Relaxed structures from a DFT study of the aqueous cleavage of the Si-Si bond of Si(GeH3)2(OH)-SiH3 (a cluster model of SiGe) by OH⁻; 3 further explicit waters

They can include metastable forms and fragments. Learned potentials proposed many of the starting structures.

The reactants' complex (2 Ge, 17 H, 5 O and 2 Si atoms, charge -1, singlet), relaxed in B3LYP-D4 in a continuum of water:
26
pbc="F F F"
O 0.438 0.587 0.564
Si 0.378 -0.341 -0.763
Ge 1.291 -2.534 -0.368
Ge -1.889 -0.698 -1.494
Si 1.552 0.585 -2.586
O -2.415 0.206 2.994
O 2.264 2.502 0.68
O 0.246 -0.709 2.864
O -1.699 2.088 1.026
H 0.356 -0.229 1.987
H 0.572 -3.246 0.806
H 1.157 -3.456 -1.604
H 2.796 -2.491 -0.002
H -1.967 -1.549 -2.785
H -2.731 -1.431 -0.422
H -2.621 0.636 -1.791
H 1.071 1.96 -2.906
H 3.017 0.678 -2.327
H 1.367 -0.25 -3.806
H -2.239 2.043 0.222
H 1.844 3.272 0.271
H 1.57 1.781 0.634
H -2.294 0.905 2.312
H 0.339 -1.648 2.643
H -0.88 1.546 0.815
H -1.524 -0.209 3.036

The products' complex (2 Ge, 17 H, 5 O and 2 Si atoms, charge -1, singlet), relaxed in B3LYP-D4 in a continuum of water:
26
pbc="F F F"
O 0.646 -0.821 1.021
Si 0.999 0.3 -0.165
Ge 2.232 -0.976 -1.788
Ge 2.447 1.94 0.852
Si -2.149 -2.431 -0.031
O -0.278 1.022 -0.803
O -2.008 1.93 0.928
O -1.066 0.274 2.874
O -1.289 0.024 -3.031
H 0.06 -0.491 1.748
H 2.816 -0.076 -2.905
H 1.358 -2.038 -2.502
H 3.435 -1.737 -1.176
H 3.722 1.337 1.497
H 1.727 2.719 1.985
H 2.947 3.015 -0.147
H -2.553 -1.029 0.214
H -3.338 -3.199 -0.487
H -1.108 -2.498 -1.081
H -1.647 -3.042 1.223
H -1.81 2.867 1.072
H -1.342 1.62 0.228
H -0.581 0.796 3.531
H -1.454 0.942 2.25
H -0.862 -0.839 -3.133
H -0.906 0.389 -2.175

An intermediate (2 Ge, 17 H, 5 O and 2 Si atoms, charge -1, singlet), relaxed in B3LYP-D4 in a continuum of water:
26
pbc="F F F"
O 0.459 -1.215 0.807
Si -0.792 -0.103 0.44
Ge -1.256 -1.775 -1.551
Ge -3.071 -0.444 1.139
Si -0.52 1.556 -1.199
O -0.304 0.851 1.876
O 3.468 1.117 -0.532
O 2.465 -1.469 -1.045
O 2.185 1.888 1.828
H 0.93 -0.987 1.625
H -2.5 -1.547 -2.487
H -1.482 -3.27 -1.115
H -0.114 -1.955 -2.621
H -3.294 -1.891 1.653
H -3.568 0.488 2.281
H -4.063 -0.259 -0.037
H -0.272 2.948 -0.711
H 0.604 1.233 -2.124
H -1.754 1.608 -2.037
H -0.907 1.583 2.073
H 3.128 0.222 -0.752
H 3.004 1.364 0.3
H 1.727 -1.433 -0.389
H 2.013 -1.548 -1.899
H 1.268 1.504 1.876
H 2.646 1.531 2.601

An intermediate (2 Ge, 17 H, 5 O and 2 Si atoms, charge -1, singlet), relaxed in B3LYP-D4 in a continuum of water:
26
pbc="F F F"
O 0.867 0.521 -0.803
Si -0.632 1.205 -0.591
Ge -0.618 2.549 1.401
Ge -1.126 2.475 -2.551
Si 2.027 -0.333 2.092
O 0.917 -1.834 -2.213
O -1.285 -1.828 1.373
O 0.009 -3.563 -0.298
O -1.81 0.049 -0.474
H 1.337 0.256 0.08
H -1.829 3.514 1.406
H -0.716 1.699 2.688
H 0.654 3.42 1.508
H -2.542 3.087 -2.48
H -0.123 3.638 -2.713
H -1.051 1.605 -3.825
H 2.464 0.662 3.16
H 0.915 -0.995 2.913
H 3.094 -1.392 2.349
H 1.83 -2.003 -2.492
H -0.571 -1.472 1.933
H -0.832 -2.498 0.8
H 0.346 -2.979 -1.025
H -0.596 -4.183 -0.732
H -1.678 -0.638 0.238
H 0.947 -0.963 -1.745
